Relaxed surfaces of WCo (P63/mmc)

Miller indices refer to the conventional cell with roughly a = 4.8 Å, c = 7.8 Å. A slab's termination, or an adsorbate's site, needn't be the most stable one. Unless it was free, the lattice is the bulk crystal's, which may come from another functional.

A (10-10) slab (18 Co and 18 W atoms), relaxed in RPBE:
36
Lattice="4.853 0 0 0 7.8624 0 0 0 26.073" pbc="T T F"
Co 2.426 5.897 7.385
W 0 4.555 7.692
W 0 7.238 7.692
Co 1.099 1.966 8.156
Co 3.754 1.966 8.156
W 2.426 0.046 8.749
W 2.426 3.885 8.749
Co 1.191 5.897 9.572
Co 3.662 5.897 9.572
W 0 0.555 10.24
W 0 3.376 10.24
Co 2.426 1.966 10.287
W 2.426 4.516 11.647
Co 0 5.897 11.563
W 2.426 7.277 11.647
Co 1.275 1.966 12.313
Co 3.578 1.966 12.313
W 0 0 13.036
W 0 3.931 13.036
Co 1.275 5.897 13.76
Co 3.578 5.897 13.76
W 2.426 0.585 14.426
W 2.426 3.346 14.426
Co 0 1.966 14.51
W 0 4.486 15.833
Co 2.426 5.897 15.786
W 0 7.307 15.833
Co 1.191 1.966 16.501
Co 3.662 1.966 16.501
W 2.426 3.978 17.324
W 2.426 7.816 17.324
Co 1.099 5.897 17.917
Co 3.754 5.897 17.917
W 0 0.624 18.381
W 0 3.307 18.381
Co 2.426 1.966 18.688

A (10-10) slab with H added as an adsorbate (36 Co, 1 H and 36 W atoms), relaxed in RPBE with the first 38 atoms held:
73
Lattice="4.853 7.8624 0 -4.853 7.8624 0 0 0 26.073" pbc="T T F"
Co -2.426 5.897 6.135
Co 2.426 5.897 6.135
W 0 4.555 6.442
W 0 7.238 6.442
W 0 12.418 6.442
W 0 15.101 6.442
Co -1.099 1.966 6.906
Co 1.099 1.966 6.906
Co -1.099 9.828 6.906
Co 1.099 9.828 6.906
W -2.426 7.909 7.499
W 2.426 7.909 7.499
W -2.426 11.747 7.499
W 2.426 11.747 7.499
Co -1.191 5.897 8.322
Co 1.191 5.897 8.322
Co -1.191 13.759 8.322
Co 1.191 13.759 8.322
W 0 0.555 8.99
W 0 3.376 8.99
W 0 8.417 8.99
Co -2.426 9.828 9.037
Co 2.426 9.828 9.037
W 0 11.238 8.99
Co 0 5.897 10.313
Co 0 13.759 10.313
W -2.426 4.516 10.397
W 2.426 4.516 10.397
W -2.426 7.277 10.397
W 2.426 7.277 10.397
Co -3.578 9.828 11.063
Co -1.275 9.828 11.063
Co 1.275 9.828 11.063
Co 3.578 9.828 11.063
W 0 0 11.786
W 0 3.931 11.786
W 0 7.862 11.786
W 0 11.794 11.786
Co -3.579 5.897 12.51
Co -1.275 5.896 12.512
Co 1.273 5.897 12.511
Co 3.578 5.897 12.51
W -2.425 8.448 13.178
W 2.426 8.449 13.178
W -2.425 11.209 13.177
W 2.427 11.208 13.178
Co 0.004 1.965 13.272
Co 0.001 9.827 13.266
Co -2.429 5.889 14.534
Co 2.424 5.897 14.534
W -0.005 4.483 14.579
W 0.001 7.306 14.579
W 0.001 12.35 14.578
W -0.005 15.172 14.579
Co -1.176 1.964 15.276
Co 1.193 1.963 15.261
Co -1.187 9.827 15.264
Co 1.197 9.827 15.256
W -2.421 3.973 16.08
W 2.423 3.978 16.069
W -2.425 7.81 16.066
W 2.427 7.816 16.077
Co -1.093 5.891 16.657
Co 1.099 5.897 16.658
Co -1.095 13.763 16.656
Co 1.1 13.757 16.658
W 0.01 0.594 17.148
W -0.001 8.494 17.136
W -0.001 11.183 17.129
W 0.011 3.326 17.154
Co 2.411 9.821 17.446
Co -2.377 9.821 17.466
H 0.852 1.958 18.3

A (10-10) slab with H added as an adsorbate (36 Co, 1 H and 36 W atoms), relaxed in RPBE with the first 38 atoms held:
73
Lattice="4.853 7.8624 0 -4.853 7.8624 0 0 0 26.073" pbc="T T F"
Co -2.426 5.897 6.135
Co 2.426 5.897 6.135
W 0 4.555 6.442
W 0 7.238 6.442
W 0 12.418 6.442
W 0 15.101 6.442
Co -1.099 1.966 6.906
Co 1.099 1.966 6.906
Co -1.099 9.828 6.906
Co 1.099 9.828 6.906
W -2.426 7.909 7.499
W 2.426 7.909 7.499
W -2.426 11.747 7.499
W 2.426 11.747 7.499
Co -1.191 5.897 8.322
Co 1.191 5.897 8.322
Co -1.191 13.759 8.322
Co 1.191 13.759 8.322
W 0 0.555 8.99
W 0 3.376 8.99
W 0 8.417 8.99
Co -2.426 9.828 9.037
Co 2.426 9.828 9.037
W 0 11.238 8.99
Co 0 5.897 10.313
Co 0 13.759 10.313
W -2.426 4.516 10.397
W 2.426 4.516 10.397
W -2.426 7.277 10.397
W 2.426 7.277 10.397
Co -3.578 9.828 11.063
Co -1.275 9.828 11.063
Co 1.275 9.828 11.063
Co 3.578 9.828 11.063
W 0 0 11.786
W 0 3.931 11.786
W 0 7.862 11.786
W 0 11.794 11.786
Co -3.579 5.897 12.511
Co -1.274 5.896 12.511
Co 1.274 5.896 12.511
Co 3.579 5.897 12.511
W -2.425 8.448 13.179
W 2.425 8.448 13.179
W -2.425 11.208 13.179
W 2.425 11.208 13.179
Co 0 1.966 13.279
Co 0 9.828 13.265
Co -2.426 5.897 14.534
Co 2.426 5.897 14.534
W 0 4.482 14.569
W 0 7.306 14.578
W 0 12.35 14.578
W 0 15.173 14.569
Co -1.178 1.966 15.283
Co 1.178 1.966 15.283
Co -1.196 9.828 15.255
Co 1.196 9.828 15.255
W -2.416 3.978 16.076
W 2.416 3.978 16.076
W -2.437 7.815 16.076
W 2.437 7.815 16.076
Co -1.097 5.896 16.654
Co 1.097 5.896 16.654
Co -1.097 13.76 16.654
Co 1.097 13.76 16.654
W 0 8.478 17.126
W 0 11.178 17.126
W 0 0.608 17.183
W 0 3.323 17.183
Co -2.357 9.828 17.448
Co 2.357 9.828 17.448
H 0 1.966 18.495

A (10-10) slab with O added as an adsorbate (36 Co, 1 O and 36 W atoms), relaxed in RPBE with the first 38 atoms held:
73
Lattice="4.853 7.8624 0 -4.853 7.8624 0 0 0 26.073" pbc="T T F"
Co -2.426 5.897 6.135
Co 2.426 5.897 6.135
W 0 4.555 6.442
W 0 7.238 6.442
W 0 12.418 6.442
W 0 15.101 6.442
Co -1.099 1.966 6.906
Co 1.099 1.966 6.906
Co -1.099 9.828 6.906
Co 1.099 9.828 6.906
W -2.426 7.909 7.499
W 2.426 7.909 7.499
W -2.426 11.747 7.499
W 2.426 11.747 7.499
Co -1.191 5.897 8.322
Co 1.191 5.897 8.322
Co -1.191 13.759 8.322
Co 1.191 13.759 8.322
W 0 0.555 8.99
W 0 3.376 8.99
W 0 8.417 8.99
Co -2.426 9.828 9.037
Co 2.426 9.828 9.037
W 0 11.238 8.99
Co 0 5.897 10.313
Co 0 13.759 10.313
W -2.426 4.516 10.397
W 2.426 4.516 10.397
W -2.426 7.277 10.397
W 2.426 7.277 10.397
Co -3.578 9.828 11.063
Co -1.275 9.828 11.063
Co 1.275 9.828 11.063
Co 3.578 9.828 11.063
W 0 0 11.786
W 0 3.931 11.786
W 0 7.862 11.786
W 0 11.794 11.786
Co -3.58 5.896 12.513
Co -1.275 5.894 12.511
Co 1.273 5.898 12.513
Co 3.578 5.899 12.511
W -2.425 8.446 13.174
W 2.428 8.449 13.188
W -2.425 11.21 13.174
W 2.428 11.207 13.188
Co -0.007 1.966 13.272
Co -0.004 9.828 13.268
Co -2.425 5.873 14.537
Co 2.428 5.921 14.537
W -0.003 4.49 14.571
W 0.007 7.307 14.575
W 0.007 12.349 14.575
W -0.003 15.165 14.571
Co -1.168 1.966 15.289
Co 1.176 1.966 15.256
Co -1.205 9.828 15.271
Co 1.2 9.828 15.258
W 2.419 3.987 16.038
W -2.434 7.806 16.038
W -2.408 3.97 16.101
W 2.445 7.824 16.101
Co -1.088 5.891 16.655
Co 1.103 5.904 16.657
Co -1.088 13.765 16.655
Co 1.103 13.752 16.657
W -0.033 8.476 17.126
W -0.033 11.18 17.126
W 0.05 0.601 17.201
W 0.05 3.33 17.201
Co -2.452 9.828 17.514
Co 2.304 9.828 17.46
O 0.656 1.966 18.556

A (10-10) slab with O added as an adsorbate (36 Co, 1 O and 36 W atoms), relaxed in RPBE with the first 38 atoms held:
73
Lattice="4.853 7.8624 0 -4.853 7.8624 0 0 0 26.073" pbc="T T F"
Co -2.426 5.897 6.135
Co 2.426 5.897 6.135
W 0 4.555 6.442
W 0 7.238 6.442
W 0 12.418 6.442
W 0 15.101 6.442
Co -1.099 1.966 6.906
Co 1.099 1.966 6.906
Co -1.099 9.828 6.906
Co 1.099 9.828 6.906
W -2.426 7.909 7.499
W 2.426 7.909 7.499
W -2.426 11.747 7.499
W 2.426 11.747 7.499
Co -1.191 5.897 8.322
Co 1.191 5.897 8.322
Co -1.191 13.759 8.322
Co 1.191 13.759 8.322
W 0 0.555 8.99
W 0 3.376 8.99
W 0 8.417 8.99
Co -2.426 9.828 9.037
Co 2.426 9.828 9.037
W 0 11.238 8.99
Co 0 5.897 10.313
Co 0 13.759 10.313
W -2.426 4.516 10.397
W 2.426 4.516 10.397
W -2.426 7.277 10.397
W 2.426 7.277 10.397
Co -3.578 9.828 11.063
Co -1.275 9.828 11.063
Co 1.275 9.828 11.063
Co 3.578 9.828 11.063
W 0 0 11.786
W 0 3.931 11.786
W 0 7.862 11.786
W 0 11.794 11.786
Co -3.579 5.897 12.511
Co -1.274 5.896 12.511
Co 1.274 5.896 12.511
Co 3.579 5.897 12.511
W -2.428 8.448 13.184
W 2.428 8.448 13.184
W -2.428 11.208 13.184
W 2.428 11.208 13.184
Co 0 1.966 13.274
Co 0 9.828 13.266
Co -2.426 5.897 14.534
Co 2.426 5.897 14.534
W 0 4.497 14.564
W 0 7.31 14.576
W 0 12.345 14.576
W 0 15.158 14.564
Co -1.165 1.966 15.285
Co 1.165 1.966 15.285
Co -1.204 9.828 15.26
Co 1.204 9.828 15.26
W -2.402 3.979 16.069
W 2.402 3.979 16.069
W -2.451 7.815 16.069
W 2.451 7.815 16.069
Co -1.096 5.902 16.656
Co 1.096 5.902 16.656
Co -1.096 13.754 16.656
Co 1.096 13.754 16.656
W 0 8.47 17.117
W 0 11.186 17.117
W 0 0.593 17.216
W 0 3.338 17.216
Co -2.307 9.828 17.469
Co 2.307 9.828 17.469
O 0 1.966 18.631

A (10-10) slab with O added as an adsorbate (36 Co, 1 O and 36 W atoms), relaxed in RPBE with the first 38 atoms held:
73
Lattice="4.853 7.8624 0 -4.853 7.8624 0 0 0 26.073" pbc="T T F"
Co -2.426 5.897 6.135
Co 2.426 5.897 6.135
W 0 4.555 6.442
W 0 7.238 6.442
W 0 12.418 6.442
W 0 15.101 6.442
Co -1.099 1.966 6.906
Co 1.099 1.966 6.906
Co -1.099 9.828 6.906
Co 1.099 9.828 6.906
W -2.426 7.909 7.499
W 2.426 7.909 7.499
W -2.426 11.747 7.499
W 2.426 11.747 7.499
Co -1.191 5.897 8.322
Co 1.191 5.897 8.322
Co -1.191 13.759 8.322
Co 1.191 13.759 8.322
W 0 0.555 8.99
W 0 3.376 8.99
W 0 8.417 8.99
Co -2.426 9.828 9.037
Co 2.426 9.828 9.037
W 0 11.238 8.99
Co 0 5.897 10.313
Co 0 13.759 10.313
W -2.426 4.516 10.397
W 2.426 4.516 10.397
W -2.426 7.277 10.397
W 2.426 7.277 10.397
Co -3.578 9.828 11.063
Co -1.275 9.828 11.063
Co 1.275 9.828 11.063
Co 3.578 9.828 11.063
W 0 0 11.786
W 0 3.931 11.786
W 0 7.862 11.786
W 0 11.794 11.786
Co -3.582 5.896 12.514
Co -1.28 5.899 12.506
Co 1.28 5.899 12.506
Co 3.582 5.896 12.514
W -2.424 8.448 13.183
W 2.424 8.448 13.183
W -2.43 11.209 13.185
W 2.43 11.209 13.185
Co 0 1.96 13.27
Co 0 9.83 13.262
Co -2.431 5.905 14.533
Co 2.431 5.905 14.533
W 0 4.478 14.574
W 0 7.309 14.572
W 0 12.353 14.586
W 0 15.176 14.58
Co -1.17 1.962 15.26
Co 1.17 1.962 15.26
Co -1.199 9.829 15.254
Co 1.199 9.829 15.254
W -2.446 3.984 16.071
W 2.446 3.984 16.071
W -2.48 7.841 16.067
W 2.48 7.841 16.067
Co -1.11 5.931 16.639
Co 1.11 5.931 16.639
Co -1.093 13.769 16.651
Co 1.093 13.769 16.651
W 0 3.434 17.069
W 0 8.404 17.075
W 0 11.101 17.161
Co -2.383 9.851 17.447
Co 2.383 9.851 17.447
W 0 0.661 17.508
O 0 0.446 19.226

A (11-22) slab (36 Co and 36 W atoms), relaxed in r2SCAN:
72
Lattice="8.3469 0 0 0 9.0949 0 0 0 27.0009" pbc="T T F"
Co 2.821 0.048 7.351
Co 0.721 8.88 8.203
W 4.009 1.9 8.318
Co 7.807 4.031 8.336
Co 2.97 4.346 8.253
W 0.239 6.336 8.327
Co 4.872 8.619 8.293
W 6.802 1.405 8.416
W 5.74 5.973 8.444
W 1.374 2.36 8.791
W 2.778 7.062 8.78
Co 5.604 3.567 9.165
Co 6.979 8.052 9.218
W 2.826 0.274 10.187
W 1.324 4.804 10.176
W 4.132 5.233 10.333
W 0.032 0.681 10.421
Co 3.485 2.927 10.408
Co 7.562 3.033 10.387
Co 0.713 7.466 10.41
Co 4.962 7.583 10.369
W 5.568 1.137 10.705
W 6.964 5.7 10.705
Co 2.716 6.898 11.432
Co 1.465 2.368 11.46
W 5.547 3.554 12.169
W 6.97 8.101 12.196
Co 3.448 1.758 12.411
Co 0.73 6.306 12.416
Co 7.628 1.671 12.531
W 8.335 3.976 12.518
Co 4.898 6.208 12.477
W 4.184 8.525 12.499
W 2.786 4.447 12.733
W 1.395 8.985 12.759
Co 5.653 1.076 13.506
Co 6.867 5.623 13.495
W 2.779 6.809 14.242
W 1.387 2.252 14.268
Co 7.622 0.491 14.524
W 4.186 2.723 14.482
Co 4.893 5.028 14.47
W 8.337 7.269 14.501
Co 3.443 0.393 14.584
Co 0.726 4.941 14.589
W 6.973 3.145 14.832
W 5.55 7.693 14.805
Co 2.708 4.331 15.54
Co 1.457 8.896 15.569
W 5.557 1 16.296
W 6.952 5.562 16.296
Co 4.958 3.667 16.614
Co 0.688 3.772 16.593
W 4.141 6.018 16.579
Co 7.558 8.211 16.632
Co 3.461 8.328 16.591
W 0.041 1.466 16.667
W 2.849 1.894 16.825
W 1.348 6.425 16.814
Co 6.916 3.132 17.835
Co 5.541 7.742 17.783
W 2.799 4.338 18.21
W 1.395 8.732 18.221
W 6.779 0.726 18.557
W 5.719 5.294 18.585
W 3.933 0.363 18.674
Co 1.204 2.354 18.747
Co 4.713 2.667 18.664
W 0.164 4.799 18.682
Co 7.648 7.175 18.708
Co 3.452 6.913 18.797
Co 1.352 6.65 19.65

A (10-13) slab (30 Co and 30 W atoms, net moment 4.5 μB), relaxed in r2SCAN with the first 19 atoms held:
60
Lattice="4.8191 0 0 2.4095 14.7055 0 0 0 25.4658" pbc="T T F"
W 2.41 10.268 10.775
Co 3.553 12.786 10.818
Co 6.085 12.786 10.818
W 2.41 0.539 10.897
Co 4.819 4.279 11.529
W 2.41 7.599 11.748
Co 4.819 10.919 11.967
W 2.41 14.659 12.6
Co 1.266 2.412 12.679
Co 3.553 2.412 12.679
W 2.41 4.93 12.721
W 4.819 13.175 12.843
W 4.819 6.714 12.964
Co 3.675 9.233 13.007
Co 5.963 9.233 13.007
W 2.41 11.691 13.086
Co 2.41 0.725 13.718
W 4.819 4.046 13.937
Co 2.41 7.366 14.156
W 2.409 14.288 7.406
Co 2.41 3.341 7.649
Co 3.607 9.472 8.174
Co 6.031 9.472 8.174
W 2.409 5.557 8.339
Co 1.228 1.53 8.481
Co 3.591 1.53 8.481
W 4.819 7.035 8.48
W 2.41 11.975 8.537
W 4.819 13.796 8.665
W 4.819 4.133 8.816
Co 2.41 7.847 9.244
W 4.819 11.135 9.438
Co 2.41 14.458 9.717
W 2.41 3.486 10.359
Co 1.19 5.948 10.443
Co 3.629 5.948 10.443
W 4.819 2.016 10.597
W 4.819 8.504 10.64
W 4.819 11.069 14.714
Co 3.564 13.582 14.879
Co 6.074 13.582 14.879
W 4.819 1.382 14.95
W 2.41 3.132 15.063
W 2.41 9.647 15.102
Co 1.22 5.7 15.251
Co 3.599 5.7 15.251
W 4.819 8.151 15.311
Co 2.41 11.986 16.206
W 2.41 0.578 16.272
Co 4.819 3.776 16.431
W 4.819 12.5 16.849
W 2.41 7.482 16.869
Co 3.605 10.111 17.146
Co 6.033 10.111 17.146
W 2.41 14.479 17.077
W 2.409 4.611 17.235
W 4.819 6.025 17.37
Co 1.206 2.214 17.584
Co 3.613 2.214 17.584
Co 4.819 8.272 17.9

A (11-20) slab (30 Co and 30 W atoms), relaxed in r2SCAN with the first 24 atoms held:
60
Lattice="7.7132 0 0 0 8.3469 0 0 0 25.6438" pbc="T T F"
W 0.572 1.391 11.045
W 3.285 1.391 11.045
Co 5.785 2.712 11.045
W 0 4.173 11.045
W 3.857 4.173 11.045
Co 1.928 5.635 11.045
W 4.428 6.956 11.045
W 7.142 6.956 11.045
Co 5.785 0.731 12.189
Co 1.928 7.616 12.189
Co 1.928 3.443 12.311
Co 5.785 4.904 12.311
W 0 0 13.455
W 3.857 0 13.455
Co 1.928 1.461 13.455
W 4.428 2.782 13.455
W 7.142 2.782 13.455
W 0.572 5.565 13.455
W 3.285 5.565 13.455
Co 5.785 6.885 13.455
Co 1.928 3.443 14.599
Co 5.785 4.904 14.599
Co 5.785 0.731 14.72
Co 1.928 7.616 14.72
Co 5.785 1.306 7.349
Co 1.928 7.042 7.349
Co 1.928 3.914 7.455
Co 5.785 4.433 7.455
W 0 0 8.5
W 3.857 0 8.5
Co 1.928 1.52 8.518
Co 5.785 6.826 8.517
W 4.35 2.779 8.754
W 7.22 2.779 8.754
W 0.493 5.568 8.754
W 3.363 5.568 8.754
Co 1.928 3.413 9.749
Co 5.785 4.935 9.749
Co 5.785 0.643 9.848
Co 1.928 7.704 9.848
W 0.539 1.358 15.845
W 3.317 1.358 15.845
Co 5.785 2.715 15.816
Co 1.928 5.632 15.816
W 4.396 6.989 15.845
W 7.174 6.989 15.845
W 0 4.173 15.855
W 3.857 4.173 15.855
Co 5.785 0.703 17.129
Co 1.928 7.644 17.129
Co 1.928 3.587 17.366
Co 5.785 4.76 17.366
W 4.304 2.655 17.982
W 7.266 2.655 17.982
W 0.447 5.692 17.982
W 3.409 5.692 17.982
Co 1.928 1.484 18.145
Co 5.785 6.863 18.145
W 0 0 18.344
W 3.857 0 18.344

A (10-10) slab (18 Co and 18 W atoms), relaxed in r2SCAN:
36
Lattice="4.8191 0 0 0 7.7132 0 0 0 26.0098" pbc="T T F"
Co 2.41 5.785 7.166
W 0 4.437 7.694
W 0 7.132 7.694
Co 1.087 1.928 8.116
Co 3.732 1.928 8.116
W 2.41 0.024 8.717
W 2.41 3.833 8.717
Co 1.174 5.785 9.568
Co 3.645 5.785 9.568
W 0 0.531 10.231
W 0 3.325 10.231
Co 2.41 1.928 10.262
W 2.41 4.422 11.606
Co 0 5.785 11.554
W 2.41 7.148 11.606
Co 1.27 1.928 12.281
Co 3.549 1.928 12.281
W 0 0 13.005
W 0 3.857 13.005
Co 1.27 5.785 13.73
Co 3.549 5.785 13.73
W 2.41 0.565 14.404
W 2.41 3.291 14.404
Co 0 1.928 14.456
Co 2.41 5.785 15.749
W 0 4.388 15.779
W 0 7.182 15.779
Co 1.174 1.928 16.442
Co 3.645 1.928 16.442
W 2.41 3.881 17.294
W 2.41 7.689 17.294
Co 1.087 5.785 17.894
Co 3.732 5.785 17.894
W 0 0.581 18.316
W 0 3.276 18.316
Co 2.41 1.928 18.844

A (10-11) slab (18 Co and 18 W atoms, net moment 1.4 μB), relaxed in r2SCAN with the first 12 atoms held:
36
Lattice="4.8191 0 0 2.4095 8.7699 0 0 0 25.1429" pbc="T T F"
W 2.41 0.585 11.041
Co 4.819 1.811 11.624
W 4.819 4.638 11.652
W 2.41 8.19 11.992
W 2.41 2.971 12.332
Co 2.41 5.798 12.36
W 4.819 7.025 12.944
Co 1.266 0.768 13.552
Co 3.553 0.768 13.552
W 4.819 2.812 13.827
Co 3.553 4.855 14.102
Co 6.085 4.855 14.102
W 4.819 2.623 7.674
Co 2.41 3.853 7.794
W 2.41 1.266 8.229
W 2.41 6.522 8.209
Co 4.819 7.686 8.505
W 4.819 5.004 8.763
W 4.819 0.306 9.256
Co 1.19 2.707 9.841
Co 3.629 2.707 9.841
W 2.41 4.762 10.161
Co 3.679 6.877 10.411
Co 5.959 6.877 10.411
W 2.41 7.338 14.661
W 2.41 2.63 15.287
Co 4.819 8.59 15.302
W 4.819 6.187 15.757
W 4.819 0.996 16.041
Co 4.819 3.802 16.044
W 2.41 5.081 16.502
Co 3.502 7.558 17.164
Co 6.136 7.558 17.164
W 2.41 0.858 17.439
Co 1.2 2.886 17.725
Co 3.62 2.886 17.725

A (11-22) slab (36 Co and 36 W atoms), relaxed in r2SCAN with the first 24 atoms held:
72
Lattice="8.3469 0 0 0 9.0949 0 0 0 26.282" pbc="T T F"
W 1.391 2.226 11.457
W 2.782 6.774 11.457
Co 7.616 0.47 11.708
Co 4.904 5.017 11.708
Co 3.443 0.405 11.811
W 4.173 2.711 11.76
Co 0.731 4.953 11.811
W 0 7.259 11.76
W 6.956 3.196 12.063
W 5.565 7.743 12.063
Co 2.712 4.347 12.782
Co 1.461 8.894 12.782
W 5.565 0.95 13.5
W 6.956 5.497 13.5
W 0 1.435 13.803
Co 0.731 3.741 13.752
W 4.173 5.982 13.803
Co 3.443 8.288 13.752
Co 4.904 3.676 13.855
Co 7.616 8.223 13.855
W 2.782 1.919 14.106
W 1.391 6.467 14.106
Co 6.885 3.07 14.825
Co 5.635 7.617 14.825
W 8.131 0.501 7.625
Co 3.583 2.753 7.613
Co 7.256 3.044 7.563
W 4.389 5.048 7.625
Co 0.591 7.3 7.614
Co 5.264 7.592 7.563
W 2.613 0.089 7.724
W 1.561 4.637 7.724
W 5.543 1.163 8.119
W 6.977 5.711 8.119
Co 1.378 2.226 8.418
Co 2.795 6.773 8.418
W 5.509 3.527 9.456
W 7.012 8.075 9.456
Co 7.673 1.631 9.692
Co 3.37 1.747 9.659
W 8.329 3.937 9.665
Co 4.847 6.178 9.692
Co 0.804 6.295 9.659
W 4.191 8.485 9.665
W 2.78 4.414 10.008
W 1.393 8.962 10.007
Co 5.635 1.07 10.721
Co 6.885 5.618 10.721
W 2.792 4.275 15.56
W 1.381 8.822 15.56
W 4.184 0.208 15.835
W 8.336 4.756 15.836
Co 0.761 2.399 15.924
Co 4.867 2.515 15.853
Co 3.412 6.947 15.924
Co 7.652 7.062 15.854
W 6.991 0.635 16.133
W 5.529 5.181 16.132
Co 2.778 1.921 17.064
Co 1.394 6.47 17.065
W 6.958 3.004 17.536
W 5.563 7.549 17.536
W 1.487 4.046 17.853
W 2.686 8.594 17.851
Co 4.998 1.065 17.989
Co 0.699 1.397 18.011
W 4.354 3.586 17.96
Co 7.531 5.615 17.995
Co 3.475 5.943 18.011
W 8.165 8.136 17.961
Co 7.019 0.938 19.017
Co 5.506 5.478 19.009

A (20-21) slab (36 Co and 36 W atoms, net moment 2.9 μB), relaxed in r2SCAN with the first 26 atoms held:
72
Lattice="4.8191 0 0 2.4095 15.981 0 0 0 26.3408" pbc="T T F"
W 4.819 6.167 10.914
W 2.41 2.633 11.399
W 2.41 15.08 11.884
Co 3.675 8.408 12.204
Co 5.963 8.408 12.204
W 4.819 10.994 12.219
Co 2.41 0.39 12.306
W 2.41 6.356 12.406
Co 2.41 12.321 12.506
W 4.819 1.718 12.592
Co 1.144 4.303 12.608
Co 3.675 4.303 12.608
W 4.819 13.613 12.928
W 2.41 10.078 13.413
W 4.819 6.544 13.898
W 2.41 2.458 14.234
Co 3.675 15.853 14.218
Co 5.963 15.853 14.218
Co 2.41 7.835 14.32
W 2.41 13.801 14.42
Co 4.819 3.786 14.52
W 4.819 9.163 14.607
Co 3.675 11.749 14.622
Co 5.963 11.749 14.622
W 2.41 5.077 14.942
W 4.819 1.543 15.427
W 4.844 3.546 7.587
W 2.427 0.123 8.09
Co 4.828 1.264 8.133
Co 3.511 9.442 8.229
Co 6.14 9.456 8.21
Co 4.83 13.484 8.318
W 4.83 7.386 8.423
W 2.407 12.083 8.394
W 2.425 2.769 8.636
Co 1.279 5.345 8.556
Co 3.575 5.338 8.567
W 2.416 14.711 8.977
W 4.818 11.145 9.26
W 2.413 7.605 9.843
Co 1.146 0.943 10.19
Co 3.677 0.953 10.186
W 4.829 3.485 10.181
Co 4.828 8.928 10.255
W 4.831 14.847 10.405
Co 2.406 4.888 10.496
W 2.414 10.284 10.617
Co 3.595 12.803 10.565
Co 6.09 12.798 10.567
W 4.817 13.968 15.933
W 2.414 9.86 16.215
Co 1.251 7.362 16.268
Co 3.578 7.365 16.265
W 4.823 5.318 16.425
Co 2.391 15.24 16.385
Co 1.273 3.226 16.643
Co 3.544 3.235 16.634
Co 4.784 11.229 16.561
W 2.412 0.706 16.651
W 2.403 12.547 16.971
W 4.835 9.03 17.577
W 2.418 5.385 17.872
W 4.805 1.446 18.101
W 4.746 12.943 18.318
Co 3.619 15.142 18.334
Co 5.975 15.131 18.344
W 2.42 8.074 18.411
Co 4.83 6.686 18.55
Co 6.131 10.826 18.564
Co 2.413 2.653 18.674
W 4.835 4.094 18.735
Co 3.541 10.735 18.733

A (10-12) slab (24 Co and 24 W atoms, net moment 0.5 μB), relaxed in r2SCAN with the first 19 atoms held:
48
Lattice="4.8191 0 0 0 11.365 0 0 0 25.626" pbc="T T F"
Co 1.266 3.389 10.751
Co 3.553 3.389 10.751
W 0 0.962 11.147
Co 2.41 8.535 11.247
W 0 5.235 11.671
W 2.41 10.917 11.671
Co 2.41 1.934 12.095
W 0 9.508 12.195
Co 1.266 7.08 12.591
Co 3.553 7.08 12.591
W 2.41 4.601 13.035
W 0 2.803 13.139
Co 1.144 0.324 13.583
Co 3.675 0.324 13.583
W 2.41 9.262 13.979
Co 0 5.47 14.079
W 2.41 2.17 14.503
W 0 7.852 14.503
Co 0 10.234 14.928
W 2.41 10.706 7.715
Co 1.178 6.351 7.839
Co 3.641 6.351 7.839
W 0 8.859 7.789
Co 0 0.146 8.239
W 2.41 4.053 8.589
W 0 2.485 8.71
W 2.41 8.206 8.726
Co 0 4.879 9.157
W 2.41 1.271 9.415
Co 1.158 10.146 9.779
Co 3.661 10.146 9.779
W 0 7.697 10.204
W 2.41 5.937 10.376
W 2.41 6.447 15.015
Co 1.182 4.056 15.433
Co 3.637 4.056 15.433
W 0 1.554 15.792
W 2.41 11.117 16.014
Co 1.26 8.604 16.488
Co 3.559 8.604 16.488
W 0 6.181 16.719
Co 2.41 2.535 16.982
W 0 10.598 17.299
W 2.41 4.968 17.402
W 0 3.472 17.576
Co 2.41 7.224 17.946
Co 1.216 1.055 18.226
Co 3.603 1.055 18.226

A (10-11) slab (36 Co and 36 W atoms, net moment 5.4 μB), relaxed in r2SCAN:
72
Lattice="4.8191 0 0 0 17.5398 0 0 0 25.7517" pbc="T T F"
Co 1.289 1.792 7.61
Co 3.53 1.792 7.61
W 0 17.068 7.607
Co 1.125 10.655 7.727
Co 3.694 10.655 7.727
W 2.41 4.464 8.459
W 0 13.271 8.455
Co 0 5.879 8.642
Co 2.41 14.708 8.62
W 2.41 17.377 8.937
W 0 3.339 9.049
W 0 8.534 9.025
W 2.41 12.149 9.077
Co 2.41 9.567 9.379
Co 0 0.95 9.51
W 2.41 6.959 9.626
W 0 15.703 9.656
W 2.41 2.281 10.196
W 0 11.015 10.175
Co 1.235 4.71 10.706
Co 3.585 4.71 10.706
Co 1.176 13.478 10.734
Co 3.643 13.478 10.734
W 0 6.756 11.009
W 2.41 15.52 11.039
Co 1.144 0.054 11.334
Co 3.675 0.054 11.334
Co 1.269 8.836 11.341
Co 3.55 8.836 11.341
W 0 2.58 11.891
W 2.41 11.337 11.889
Co 2.41 3.805 12.491
W 2.41 6.613 12.518
Co 0 12.592 12.513
W 0 15.366 12.534
W 2.41 1.401 12.865
W 0 10.186 12.885
W 0 4.995 13.202
Co 2.41 16.531 13.239
Co 0 7.778 13.264
W 2.41 13.755 13.251
W 0 0.233 13.849
W 2.41 9.008 13.878
Co 1.142 2.754 14.397
Co 3.677 2.754 14.397
Co 1.279 11.508 14.443
Co 3.54 11.508 14.443
W 2.41 4.82 14.689
W 0 13.583 14.755
Co 1.177 6.865 15.048
Co 3.642 6.865 15.048
Co 1.234 15.632 15.032
Co 3.585 15.632 15.032
W 2.41 0.531 15.529
W 0 9.337 15.592
W 0 4.631 16.078
W 2.41 13.406 16.13
Co 0 1.868 16.226
Co 2.41 10.793 16.4
W 2.41 8.228 16.696
W 0 17.018 16.685
W 2.41 2.979 16.802
W 0 11.819 16.756
Co 2.41 5.647 17.086
Co 0 14.483 17.106
W 0 7.07 17.287
W 2.41 15.906 17.281
Co 1.291 1.023 18.123
Co 3.528 1.023 18.123
W 0 3.286 18.136
Co 1.122 9.707 18.051
Co 3.697 9.707 18.051
